Relaxed structures from a DFT study of Hf on Ti's site in SrTiO3 (I4/mcm)

They can include metastable forms, forms that only their symmetry keeps from distorting, and reference structures, such as a clean host or a free molecule. Many lattices were held, and may come from another functional. Learned potentials proposed many of the starting structures, and made any amorphous part.

A supercell with the defect (1 Hf, 78 O, 26 Sr and 25 Ti atoms), relaxed in r2SCAN:
130
Lattice="11.0356 -5.5178 0 8.2767 8.2767 3.913 -2.7588 2.759 11.7386" pbc="T T T"
Sr 11.058 -2.714 2.005
O 8.248 -2.644 1.995
O 5.503 -0.092 1.994
O 11.017 -0.086 1.989
Sr 2.818 -0.007 2.005
Sr 8.292 0.006 1.975
Sr 5.542 2.751 1.971
O 2.8 2.883 2
O 6.714 6.97 3.838
O 9.58 -4.212 3.878
Ti 8.299 -2.757 3.917
Ti 5.547 0.005 3.929
Ti 11.055 0.015 3.929
O 4.055 1.302 3.889
O 9.559 1.28 3.896
O 15.052 1.268 3.89
O 1.304 1.442 3.863
O 6.813 1.45 3.886
O 12.316 1.46 3.871
Ti 2.777 2.755 3.917
Ti 8.306 2.762 3.917
Ti 13.82 2.755 3.919
Ti 5.509 5.495 3.914
Ti 11.071 5.5 3.92
O 9.58 6.715 3.855
Hf 8.281 8.274 3.937
O 4.197 -1.451 4.011
O 9.722 -1.459 4.018
O 6.955 -1.31 4.022
O 12.476 -1.314 3.996
O 9.752 4.017 4.017
O 15.254 4.046 4.01
O 6.974 4.215 3.998
O 12.505 4.206 4.016
O 4.204 4.048 4.063
O 8.257 -2.87 5.886
Sr 11.056 -2.754 5.882
Sr 2.78 -0.001 5.889
Sr 8.295 0.003 5.876
Sr 13.807 -0.006 5.884
O 5.498 0.097 5.901
O 11.054 0.093 5.898
O 2.725 2.657 5.909
O 8.263 2.675 5.905
O 13.783 2.655 5.903
Sr 5.539 2.752 5.888
Sr 11.063 2.753 5.887
Sr 16.529 2.758 5.91
Sr 8.299 5.468 5.91
Sr 13.812 5.52 5.887
O 5.537 5.613 5.912
O 11.036 5.597 5.909
O 8.247 8.109 5.974
O 9.593 -1.315 7.744
Ti 8.296 -2.759 7.812
O 6.82 -1.44 7.762
Ti 5.535 -0.006 7.829
Ti 11.053 -0.005 7.834
Ti 2.783 2.757 7.826
Ti 8.295 2.758 7.833
Ti 13.805 2.761 7.836
O 1.309 4.072 7.807
O 6.832 4.073 7.808
O 12.347 4.065 7.803
O 4.07 4.194 7.786
O 9.589 4.195 7.801
O 15.099 4.198 7.779
Ti 5.538 5.523 7.83
Ti 11.056 5.524 7.837
O 1.434 1.314 7.946
O 6.948 1.318 7.919
O 12.47 1.313 7.934
O 4.19 1.439 7.918
O 9.71 1.435 7.913
O 15.232 1.437 7.917
Ti 8.291 8.273 7.873
O 6.948 6.825 7.986
O 9.721 6.951 7.953
O 8.281 -2.611 9.739
O 5.512 -0.09 9.814
O 11.007 -0.1 9.813
Sr 2.776 -0.002 9.788
Sr 8.289 0.037 9.763
Sr 0.048 2.76 9.77
O 2.761 2.849 9.819
Sr 5.527 2.762 9.784
O 8.279 2.831 9.815
Sr 11.051 2.76 9.785
O 13.807 2.845 9.814
O 5.484 5.411 9.823
O 11.04 5.413 9.818
Sr 2.778 5.519 9.788
Sr 8.296 5.505 9.802
Sr 13.811 5.511 9.785
Sr 5.53 8.272 9.795
O 8.285 8.384 9.829
Ti 5.514 0.028 11.749
Ti 11.068 0.014 11.747
O 4.032 1.294 11.707
O 9.567 1.299 11.722
O 1.284 1.461 11.707
O 6.788 1.491 11.706
O 12.335 1.466 11.676
Ti 2.771 2.769 11.745
Ti 8.286 2.755 11.748
Ti 13.81 2.756 11.745
Ti 5.536 5.505 11.734
Ti 11.046 5.512 11.738
O 4.061 6.82 11.723
O 9.587 6.823 11.695
O 6.818 6.967 11.7
O 12.344 6.96 11.712
O 4.221 4.048 11.85
O 9.722 4.064 11.835
O 15.232 4.067 11.848
O 1.482 4.234 11.827
O 6.978 4.224 11.821
O 12.481 4.204 11.832
Ti 8.295 8.276 11.758
O 6.957 9.716 11.836
O 9.815 -1.44 11.903
O 6.957 -1.216 11.878
O 13.75 2.631 13.727
Sr 11.043 2.762 13.697
Sr 8.298 5.51 13.7
Sr 13.772 5.524 13.666
O 5.523 5.595 13.731
O 11.037 5.603 13.726
Sr 5.531 8.231 13.674
O 8.29 8.151 13.725
